Relaxed crystal structures

AgCdInS3 (P21), relaxed in r2SCAN:
{"group": "P2_1", "cell": {"a": 8.311, "b": 6.755, "c": 10.826, "beta": 100.51}, "sites": [["Ag", "2a", 0.8049, 0, 0.7252], ["Ag", "2a", 0.3595, 0.5031, 0.9419], ["In", "2a", 0.3001, -0.0026, 0.7209], ["In", "2a", 0.8635, 0.4955, 0.9503], ["Cd", "2a", 0.9757, -0.0021, 0.385], ["Cd", "2a", 0.4734, -0.0012, 0.3897], ["S", "2a", 0.8016, 0.3782, 0.7299], ["S", "2a", 0.3593, 0.8809, 0.942], ["S", "2a", 0.3022, 0.3642, 0.7173], ["S", "2a", 0.8666, 0.8632, 0.9502], ["S", "2a", 0.9688, 0.3754, 0.3884], ["S", "2a", 0.4775, 0.3762, 0.3839]]}
